Relaxed structures from a DFT study of interstitial H in amorphous In2O3

They can include metastable forms and reference structures, such as a clean host or a free molecule. Learned potentials proposed many of the starting structures, and made any amorphous part.

A periodic cell (72 In and 108 O atoms), relaxed in r2SCAN:
180
Lattice="13.4645 0 0 0 13.4645 0 0 0 13.4645" pbc="T T T"
O 0.549 4.257 0.04
In 7.081 0.06 0.182
O 2.714 1.941 0.19
In 0.836 0.747 0.305
O 8.495 1.648 0.272
O 11.442 5.545 0.31
In 13.402 6.419 0.345
In 10.504 0.945 0.398
In 4.739 3.01 0.518
In 7.663 5.152 0.467
In 3.841 13.427 0.546
O 4.135 7.906 0.56
O 5.572 11.962 0.574
O 12.338 13.328 0.638
In 8.851 10.61 0.682
In 3.283 5.997 0.881
In 6.299 7.798 0.93
O 1.951 12.49 0.878
O 11.504 2.686 1.121
In 10.339 7.497 1.103
O 12.38 8.047 1.09
O 9.837 12.504 1.255
O 5.779 5.708 1.364
O 8.314 6.932 1.525
O 13.013 10.853 1.637
O 1.957 9.216 1.838
O 10.117 9.469 1.821
O 3.416 4.085 1.941
O 1.261 5.89 2.026
In 1.264 3.751 2.058
In 11.023 4.552 2.102
O 8.867 4.308 2.19
O 7.185 0.411 2.298
O 0.764 1.713 2.284
O 6.02 2.974 2.275
In 8.146 2.4 2.446
In 11.649 12.19 2.395
O 3.951 0.761 2.514
In 5.871 11.093 2.516
In 1.659 11.219 2.503
O 5.831 9.006 2.576
O 7.958 10.995 2.705
In 12.656 9.113 2.818
O 9.981 1.296 2.897
In 3.802 8.773 2.864
O 10.65 6.373 3.129
O 3.718 6.634 3.09
O 3.796 10.958 3.063
O 12.746 3.886 3.231
In 5.092 4.935 3.172
In 8.82 12.92 3.221
In 12.084 1.862 3.258
In 8.566 6.069 3.557
In 5.616 1.237 3.665
In 2.304 1.232 3.79
In 9.315 9.642 3.822
O 12.559 13.415 3.753
In 1.806 6.776 3.864
O 10.363 11.593 3.973
O 1.919 12.689 4.091
O 0.072 7.775 4.163
O 0.269 10.625 4.169
O 5.877 12.412 4.238
O 6.649 5.85 4.383
O 11.232 9.071 4.391
O 7.395 2.181 4.506
O 1.845 3.129 4.491
O 8.433 7.936 4.519
O 2.748 8.699 4.781
In 3.841 12.17 4.835
O 4.851 3.876 4.966
O 8.897 4.536 5.216
In 11.569 7.232 5.21
O 4.179 0.841 5.27
In 0.05 3.948 5.315
In 0.07 12.436 5.309
O 8.515 12.969 5.36
O 11.863 2.418 5.549
O 1.583 5.548 5.568
O 5.767 9.755 5.599
In 6.853 4.179 5.678
O 12.069 5.337 5.717
In 0.85 9.305 5.683
In 6.869 7.935 5.826
In 6.871 11.507 5.862
In 3.108 4.066 6.016
O 8.599 10.387 6.136
In 10.229 11.796 6.067
In 8.12 1.289 6.249
In 10.581 4.022 6.188
O 1.08 0.529 6.331
O 5.054 7.205 6.568
In 3.994 9.078 6.556
O 13.081 7.974 6.735
O 3.437 11.378 6.698
O 11.849 12.953 6.699
O 6.542 2.456 6.997
O 10.359 7.334 7.052
O 0.532 11.049 7.116
In 4.803 1.175 7.317
In 12.905 1.434 7.326
In 1.244 6.53 7.412
O 2.092 8.486 7.365
O 3.422 2.705 7.51
O 0.202 3.503 7.457
O 6.175 12.7 7.46
O 10.885 10.435 7.58
O 7.11 5.101 7.685
O 3.103 5.431 7.847
O 7.712 7.981 7.805
In 1.901 12.693 7.842
O 8.903 0.814 8.049
O 10.392 4.54 8.164
In 8.966 6.249 8.225
In 11.711 8.422 8.209
In 8.89 9.662 8.22
In 5.203 6.104 8.278
O 4.597 9.565 8.54
In 12.287 11.719 8.519
O 3.67 0.033 8.676
In 4.61 11.59 8.683
In 6.879 3.273 8.931
O 13.329 6.324 8.948
O 0.188 13.386 8.903
In 12.391 4.339 8.968
In 1.382 9.541 9.014
O 11.94 2.112 9.139
In 3.075 3.784 9.241
In 7.347 13.168 9.283
O 5.993 1.395 9.408
O 8.515 11.365 9.39
O 2.386 11.274 9.481
O 5.206 4.309 9.624
O 12.831 9.753 9.561
In 10.012 1.54 9.715
O 10.19 8.714 9.705
O 8.607 3.135 10.011
O 11.191 12.86 10.018
O 4.995 6.803 10.199
O 8.764 6.335 10.301
O 2.259 8.165 10.297
In 4.402 8.719 10.417
O 1.575 4.61 10.502
O 5.707 12.238 10.454
In 12.801 0.698 10.712
O 3.212 2.351 10.701
In 4.521 0.756 10.776
In 0.978 6.59 10.824
O 6.485 9.294 10.758
O 8.573 0.459 10.896
O 11.812 4.519 10.964
In 9.585 12.001 11.086
In 7.921 7.964 11.419
In 11.49 8.899 11.353
In 2.166 11.561 11.547
In 5.421 5.274 11.561
In 10.362 5.834 11.632
O 12.592 7.188 11.697
O 10.948 1.685 11.878
O 0.389 12.752 11.888
In 8.277 2.758 11.987
O 3.873 10.065 11.989
O 3.421 13.034 12.009
O 0.267 2.008 12.084
In 6.042 10.813 12.146
In 2.036 3.326 12.151
O 10.948 10.735 12.267
O 9.873 7.801 12.447
O 0.92 10.082 12.376
O 6.763 6.621 12.539
O 8.024 11.883 12.625
In 12.179 3.391 12.669
O 6.49 3.745 12.662
O 9.24 4.444 12.737
O 3.801 4.611 12.738
O 1.77 6.902 12.877
O 5.423 1.164 12.996
In 12.841 11.365 13.066
In 2.432 8.902 13.229
O 7.312 9.377 13.353
